Relaxed structures: Fm-3m Pt(100) on Pm-3m SrTiO3(100)

2 cells of Pt(100) on 1 of SrTiO3(100), with [010] along [010]; the film is strained by −0.9% and −0.9% in the plane and +1.5% along its normal. The learned potential PET-MAD placed the film on the substrate, for up to three pairs of terminations. DFT then relaxed up to 6 Å on each side of the interface, with the rest of the substrate held and the rest of the film rigid, and the same atoms of each slab alone.

The interface (O15Pt12Sr5Ti5), relaxed in r2SCAN+rVV10:
37
Lattice="3.902 0 0 0 3.902 0 0 0 43.2" pbc="T T F"
O 1.948 1.948 6.851
Sr 0.004 0.002 7.06
O 3.901 1.949 8.797
Ti 1.952 1.952 8.752
O 1.95 3.9 8.796
Sr 0.002 0.001 10.805
O 1.95 1.949 10.763
O 1.951 0 12.698
O 0 1.951 12.698
Ti 1.951 1.951 12.698
Sr 0 0 14.649
O 1.951 1.951 14.649
O 1.951 0 16.6
O 0 1.951 16.6
Ti 1.951 1.951 16.6
Sr 0 0 18.551
O 1.951 1.951 18.551
O 0.002 1.949 20.496
Ti 1.95 1.951 20.497
O 1.953 3.901 20.496
O 1.953 1.949 22.444
Sr 0.002 3.9 22.439
O 0.005 1.944 24.288
O 1.959 3.897 24.288
Ti 1.955 1.947 24.382
Pt 0.02 1.933 26.425
Pt 1.971 3.884 26.424
Pt 1.957 1.947 28.438
Pt 0.006 3.897 28.454
Pt 0.004 1.948 30.413
Pt 1.956 3.899 30.413
Pt 1.957 1.946 32.372
Pt 0.006 3.897 32.372
Pt 0.005 1.945 34.359
Pt 1.956 3.896 34.359
Pt 1.956 1.945 36.296
Pt 0.005 3.896 36.296

The strained slab of Fm-3m Pt(100) alone (Pt12), relaxed in r2SCAN+rVV10:
12
Lattice="3.902 0 0 0 3.902 0 0 0 23.04" pbc="T T F"
Pt 0.111 1.846 6.645
Pt 2.062 3.797 6.645
Pt 2.062 1.846 8.568
Pt 0.111 3.797 8.568
Pt 0.111 1.846 10.535
Pt 2.062 3.797 10.535
Pt 2.062 1.846 12.508
Pt 0.111 3.797 12.508
Pt 0.111 1.845 14.495
Pt 2.062 3.796 14.495
Pt 2.061 1.846 16.433
Pt 0.11 3.797 16.433

The interface (O15Pt12Sr5Ti5), relaxed in r2SCAN+rVV10:
37
Lattice="3.902 0 0 0 3.902 0 0 0 43.2" pbc="T T F"
O 1.989 0.035 6.669
O 0.046 1.979 6.675
Ti 1.89 1.905 6.763
Sr 3.867 3.886 8.503
O 1.97 1.957 8.603
O 1.979 0.001 10.554
Ti 1.908 1.948 10.571
O 0.022 1.952 10.554
Sr 0 0 12.493
O 1.951 1.951 12.493
O 1.951 0 14.444
O 0 1.951 14.444
Ti 1.951 1.951 14.444
Sr 0 0 16.395
O 1.951 1.951 16.395
O 1.951 0 18.346
O 0 1.951 18.346
Ti 1.951 1.951 18.346
Sr 0.001 0.001 20.261
O 1.951 1.95 20.291
O 0 1.95 22.22
O 1.951 3.9 22.22
Ti 1.952 1.953 22.261
Sr 0 0.001 23.984
O 1.952 1.948 24.207
Pt 1.954 1.94 26.356
Pt 0.003 3.889 26.824
Pt 0.003 1.938 28.608
Pt 1.954 3.889 28.608
Pt 1.954 1.938 30.593
Pt 0.003 3.889 30.572
Pt 0.003 1.937 32.545
Pt 1.954 3.888 32.545
Pt 1.953 1.936 34.531
Pt 0.002 3.887 34.531
Pt 0.001 1.937 36.468
Pt 1.952 3.888 36.468
